Relaxed point defects in Sn2GeSi (I-42d)

Each is one defect in a periodic cell, named by the atoms that it adds and removes. Nearby atoms may have rearranged, and its site needn't be the most stable one. Unless it was free, the lattice is the bulk crystal's, which may come from another functional.

Zr in place of one Sn atom (Ge12Si12Sn23Zr), loosely relaxed in r2SCAN:
48
Lattice="3.0347 -9.1042 -6.0695 3.0347 9.1042 -6.0695 9.1042 -3.0347 6.0695" pbc="T T T"
Ge 5.853 2.978 -9.153
Ge 6.065 -2.992 -9.146
Si 9.065 -0.214 -9.131
Sn 4.532 -4.546 -7.665
Sn 7.568 -1.564 -7.511
Sn 4.472 1.455 -7.516
Si 6.029 -6.107 -6.255
Si 6.065 -0.01 -6.064
Si 12.119 -0.014 -6.069
Ge 9.112 -3.093 -6.027
Ge 3.015 3.057 -6.029
Ge 3.343 -8.794 -5.793
Sn 7.498 -4.628 -4.579
Sn 13.734 -4.406 -4.588
Sn 4.561 -1.537 -4.566
Sn 7.568 1.515 -4.569
Sn 10.65 -1.526 -4.519
Sn 4.609 4.578 -4.547
Zr 5.006 -7.154 -4.092
Si 6.047 -3.069 -3.066
Ge 3.033 -0.004 -3.052
Si 6.12 3.059 -3.065
Ge 9.063 -6.126 -3.043
Si 12.126 -3.063 -3.029
Ge 9.106 0.014 -3.024
Sn 7.532 -7.718 -1.559
Sn 4.488 -4.576 -1.586
Sn 4.602 1.551 -1.588
Sn 10.583 -4.546 -1.534
Sn 7.568 -1.566 -1.534
Sn 10.633 1.584 -1.502
Sn 7.625 4.52 -1.505
Sn 10.735 -10.587 -1.401
Sn 1.515 -1.429 -1.403
Ge 6.066 -6.082 -0.055
Ge 12.114 -6.088 -0.022
Si 3.059 -3.036 -0.032
Si 9.1 -3.033 -0.021
Ge 6.085 0.017 -0.019
Si 9.172 3.097 0.025
Sn 10.493 -7.517 1.523
Sn 7.62 -4.545 1.508
Sn 4.6 -1.576 1.507
Sn 10.563 -1.518 1.533
Sn 7.646 1.544 1.496
Si 9.072 0.002 3.025
Si 9.104 -5.972 3.093
Ge 6.158 -3.024 3.092

Zr in place of one Sn atom (Ge12Si12Sn23Zr, charge +2), loosely relaxed in r2SCAN:
48
Lattice="3.0347 -9.1042 -6.0695 3.0347 9.1042 -6.0695 9.1042 -3.0347 6.0695" pbc="T T T"
Ge 6.039 -3 -9.102
Si 8.965 0.079 -9.143
Ge 5.898 3.164 -8.977
Sn 4.53 -4.563 -7.599
Sn 7.557 -1.472 -7.573
Sn 4.511 1.428 -7.569
Ge 9.076 -3.016 -6.062
Si 12.071 -0.016 -6.083
Ge 3.035 3.07 -6.06
Si 5.932 -6.073 -5.994
Si 6.052 0.006 -6.046
Ge 3.081 -8.924 -5.857
Sn 7.512 -4.548 -4.563
Sn 7.545 1.526 -4.557
Sn 4.562 4.617 -4.557
Sn 13.602 -4.521 -4.548
Sn 4.56 -1.495 -4.517
Sn 10.612 -1.507 -4.524
Si 6.067 -3.009 -3.052
Si 6.124 3.136 -3.104
Ge 9.065 -6.04 -3.038
Si 12.092 -3.037 -3.045
Ge 9.065 0.016 -3.026
Ge 3.026 0.05 -2.984
Si 12.092 2.985 -3.046
Ge 9.204 5.993 -2.929
Sn 7.565 -7.628 -1.557
Sn 4.621 1.694 -1.57
Sn 10.648 -10.56 -1.461
Sn 4.581 -4.488 -1.531
Sn 10.577 -4.498 -1.517
Sn 1.416 -1.573 -1.535
Sn 7.555 -1.541 -1.506
Sn 10.581 1.542 -1.495
Sn 7.574 4.53 -1.46
Ge 6.063 -6.085 -0.022
Ge 12.134 -6.018 -0.02
Si 3.034 -2.99 -0.003
Si 9.102 -2.997 0.006
Ge 6.028 0.013 0.02
Si 9.098 3.039 0.015
Zr 2.713 0.4 0.351
Sn 10.567 -7.572 1.421
Sn 7.629 -4.556 1.472
Sn 7.584 1.551 1.546
Sn 4.593 -1.598 1.636
Sn 10.571 -1.485 1.551
Si 9.072 0.032 3.037

Zr in place of one Sn atom (Ge12Si12Sn23Zr, charge -2, atomic moments summing to 1 μB), relaxed in r2SCAN:
48
Lattice="3.0347 -9.1042 -6.0695 3.0347 9.1042 -6.0695 9.1042 -3.0347 6.0695" pbc="T T T"
Ge 6.062 -2.992 -9.129
Si 9.096 0.031 -9.062
Ge 6.092 3.036 -9.049
Sn 4.605 -4.584 -7.595
Sn 7.63 -1.502 -7.565
Sn 4.549 1.491 -7.56
Si 6.08 -6.106 -6.086
Ge 3.056 -3.067 -6.064
Si 6.08 -0.016 -6.076
Ge 9.114 -3.065 -6.025
Ge 3.02 3.017 -6.04
Sn 13.625 -4.533 -4.611
Sn 7.574 1.517 -4.574
Zr 4.569 -7.581 -4.524
Sn 7.551 -4.6 -4.543
Sn 4.605 -1.533 -4.548
Sn 10.682 -1.525 -4.537
Sn 4.583 4.565 -4.544
Si 6.097 3.033 -3.066
Ge 9.113 -6.098 -3.008
Si 6.08 -3.06 -3.029
Si 12.156 -3.051 -3.026
Ge 3.058 -0.012 -3.028
Ge 9.112 -0.008 -3.035
Sn 10.606 -10.612 -1.531
Sn 7.625 -7.676 -1.479
Sn 4.53 -4.493 -1.48
Sn 10.645 -4.542 -1.506
Sn 1.488 -1.574 -1.538
Sn 7.59 -1.573 -1.51
Sn 10.634 1.549 -1.51
Sn 4.582 1.572 -1.53
Sn 7.596 4.517 -1.515
Si 9.153 -9.115 0.033
Ge 6.097 -6.066 -0.026
Si 9.119 -3.051 0.001
Si 3.019 -3.003 0.009
Ge 0.028 0.018 -0.033
Ge 6.06 -0.022 -0.005
Si 9.092 3.008 -0.004
Sn 7.613 -4.557 1.526
Sn 4.462 -1.482 1.547
Sn 7.616 1.495 1.52
Sn 10.622 -7.618 1.569
Sn 10.573 -1.529 1.556
Si 9.105 -6.088 3.004
Ge 6.048 -3.02 2.995
Si 9.098 0.007 3.054

Zr in place of one Sn atom (Ge12Si12Sn23Zr, charge -1, atomic moments summing to 0.5 μB), relaxed in r2SCAN:
48
Lattice="3.0347 -9.1042 -6.0695 3.0347 9.1042 -6.0695 9.1042 -3.0347 6.0695" pbc="T T T"
Ge 6.05 -3.014 -9.134
Si 9.106 -0.009 -9.058
Ge 6.078 3.043 -9.082
Sn 4.564 -4.572 -7.593
Sn 7.589 -1.509 -7.571
Sn 4.541 1.493 -7.585
Si 6.091 -6.053 -6.098
Ge 3.039 -3.033 -6.067
Ge 9.13 -3.037 -6.058
Si 6.07 0 -6.086
Sn 7.571 -4.551 -4.558
Sn 13.597 -4.551 -4.604
Sn 4.595 -1.511 -4.551
Sn 10.673 -1.502 -4.551
Sn 7.561 1.522 -4.574
Sn 4.574 4.556 -4.557
Zr 4.59 -7.581 -4.538
Si 6.079 3.037 -3.064
Ge 9.107 -6.076 -3.027
Si 6.079 -3.037 -3.044
Si 12.141 -3.04 -3.046
Ge 3.044 0.002 -3.029
Ge 9.102 0.002 -3.044
Sn 10.602 -10.6 -1.524
Sn 7.603 -7.642 -1.498
Sn 4.529 -4.487 -1.511
Sn 10.63 -4.519 -1.516
Sn 1.491 -1.555 -1.53
Sn 7.581 -1.554 -1.514
Sn 4.572 1.57 -1.523
Sn 10.621 1.555 -1.522
Sn 7.592 4.512 -1.528
Si 9.134 -9.094 0.015
Ge 6.07 -6.056 -0.03
Si 3.013 -3.013 -0.001
Si 9.106 -3.036 -0.007
Ge 6.052 -0.016 0.001
Ge 12.121 -0.01 0.005
Si 9.078 3.003 -0.014
Sn 10.601 -7.589 1.55
Sn 7.615 -4.555 1.509
Sn 4.48 -1.511 1.539
Sn 10.573 -1.521 1.539
Sn 7.607 1.499 1.52
Si 9.095 -6.065 3.011
Ge 6.064 -3.035 3.001
Si 9.095 0.002 3.046
Ge 9.105 -3.022 6.056

Zr in place of one Sn atom (Ge12Si12Sn23Zr, charge +1, atomic moments summing to 0.5 μB), loosely relaxed in r2SCAN:
48
Lattice="3.0347 -9.1042 -6.0695 3.0347 9.1042 -6.0695 9.1042 -3.0347 6.0695" pbc="T T T"
Ge 6.033 -2.995 -9.091
Sn 4.54 -4.567 -7.571
Sn 7.563 -1.45 -7.583
Sn 4.537 1.502 -7.596
Ge 9.061 -3.004 -6.051
Si 6.036 0.026 -6.069
Si 12.082 0.022 -6.073
Ge 3.029 3.053 -6.057
Si 5.937 -6.096 -5.974
Ge 3.083 -8.907 -5.853
Sn 7.507 -4.55 -4.554
Sn 7.549 1.53 -4.574
Sn 4.549 4.624 -4.558
Sn 13.605 -4.506 -4.546
Sn 4.569 -1.497 -4.529
Sn 10.625 -1.497 -4.528
Si 5.921 -9.001 -3.098
Ge 3.054 -6.127 -3.092
Si 12.086 2.983 -3.065
Si 6.12 3.132 -3.109
Ge 9.064 -6.034 -3.019
Si 6.046 -3.024 -3.035
Si 12.109 -3.015 -3.028
Ge 3.025 0.036 -2.983
Ge 9.067 0.022 -3.024
Ge 9.191 6.01 -2.928
Sn 7.546 -7.628 -1.554
Sn 4.506 -4.517 -1.562
Sn 4.618 1.7 -1.569
Sn 10.595 -4.49 -1.506
Sn 1.388 -1.578 -1.53
Sn 7.551 -1.546 -1.51
Sn 10.582 1.553 -1.482
Sn 7.562 4.537 -1.453
Sn 10.642 -10.553 -1.443
Ge 6.047 -6.052 -0.044
Ge 12.113 -6.041 0.008
Si 3.036 -2.986 -0.008
Si 9.099 -2.999 0.015
Ge 6.029 0.012 0.021
Si 9.089 3.046 0.027
Zr 2.717 0.37 0.33
Sn 10.592 -7.608 1.503
Sn 7.615 -4.556 1.485
Sn 4.579 -1.59 1.645
Sn 10.565 -1.479 1.565
Sn 7.579 1.55 1.555
Si 9.071 0.038 3.058
